Relaxed structures: I4/mmm In(001) on P-6m2 NbN(10-10)

4 cells of In(001) on 5 of NbN(10-10), with [010] along [1-21-6]; the film is strained by −0.3% and −2.9% in the plane and +3.7% along its normal. The learned potential PET-MAD placed the film on the substrate, for up to three pairs of terminations. DFT then relaxed up to 6 Å on each side of the interface, with the rest of the substrate held and the rest of the film rigid, and the same atoms of each slab alone.

The interface (In20N25Nb25), relaxed in r2SCAN+rVV10:
70
Lattice="-5.7455 2.9481 0 -2.8728 -5.8961 0 0 0 36" pbc="T T F"
Nb -5.746 -2.95 6.524
Nb -2.873 -2.95 6.524
Nb -5.746 -0.002 6.524
Nb -2.873 -0.002 6.524
Nb 0 -0.002 6.524
N -4.311 -4.425 7.366
N -7.184 -1.477 7.366
N -4.311 -1.477 7.366
N -1.439 -1.477 7.366
N -4.311 1.471 7.366
Nb -2.874 -4.423 9.05
Nb -5.747 -1.475 9.05
Nb -2.874 -1.475 9.05
Nb -5.747 1.473 9.05
Nb -2.874 1.473 9.05
N -7.185 -2.949 9.911
N -4.312 -2.949 9.911
N -1.439 -2.949 9.911
N -4.312 -0.001 9.911
N -1.439 -0.001 9.911
Nb -5.745 -2.948 11.615
Nb -2.873 -2.948 11.615
Nb -5.745 0 11.615
Nb -2.873 0 11.615
Nb 0 0 11.615
N -4.309 -4.422 12.466
N -7.182 -1.474 12.466
N -4.309 -1.474 12.466
N -1.436 -1.474 12.466
N -4.309 1.474 12.466
Nb -5.746 -4.421 14.172
Nb -2.872 -4.422 14.169
Nb -5.744 -1.476 14.172
Nb -2.872 -1.474 14.168
Nb -5.745 1.474 14.168
N -7.181 -2.947 15.028
N -4.31 -2.949 15.028
N -7.181 -0.003 15.016
N -4.309 0 15.024
N -1.437 0.003 15.016
Nb -5.745 -2.948 16.742
Nb -2.863 -2.945 16.728
Nb -5.749 0.011 16.728
Nb -2.868 -0.01 16.728
Nb -0.008 -0.003 16.728
N -4.316 -4.425 17.42
N -7.174 -1.471 17.42
N -4.302 -1.48 17.419
N -1.436 -1.474 17.365
N -4.315 1.48 17.419
In -4.416 -4.982 19.694
In -3.696 -1.563 19.69
In -7.067 -0.914 19.695
In -4.914 1.563 19.691
In -5.737 -2.949 21.924
In -1.427 -1.475 22.334
In -2.863 -4.423 22.56
In -4.3 -0.001 22.577
In -3.581 -2.213 24.89
In -6.454 -0.739 24.89
In -2.144 0.735 24.89
In -5.017 2.21 24.89
In -2.865 -4.431 27.292
In -5.738 -2.957 27.292
In -1.429 -1.482 27.292
In -4.302 -0.008 27.292
In -3.583 -2.216 29.707
In -6.456 -0.742 29.707
In -2.147 0.732 29.707
In -5.02 2.206 29.707

The strained slab of I4/mmm In(001) alone (In20), relaxed in r2SCAN+rVV10:
20
Lattice="-5.7455 2.9481 0 -2.8728 -5.8961 0 0 0 23.04" pbc="T T F"
In -3.603 -2.221 6.627
In -6.483 -0.76 6.627
In -2.154 0.72 6.626
In -5.033 2.18 6.627
In -2.877 -4.439 9.069
In -5.75 -2.965 9.072
In -1.44 -1.491 9.072
In -4.313 -0.017 9.068
In -3.566 -2.212 11.518
In -6.439 -0.738 11.518
In -2.13 0.736 11.518
In -5.003 2.21 11.518
In -2.851 -4.43 13.92
In -5.724 -2.956 13.92
In -1.414 -1.482 13.92
In -4.287 -0.008 13.92
In -3.569 -2.216 16.334
In -6.442 -0.742 16.334
In -2.132 0.732 16.334
In -5.005 2.206 16.334
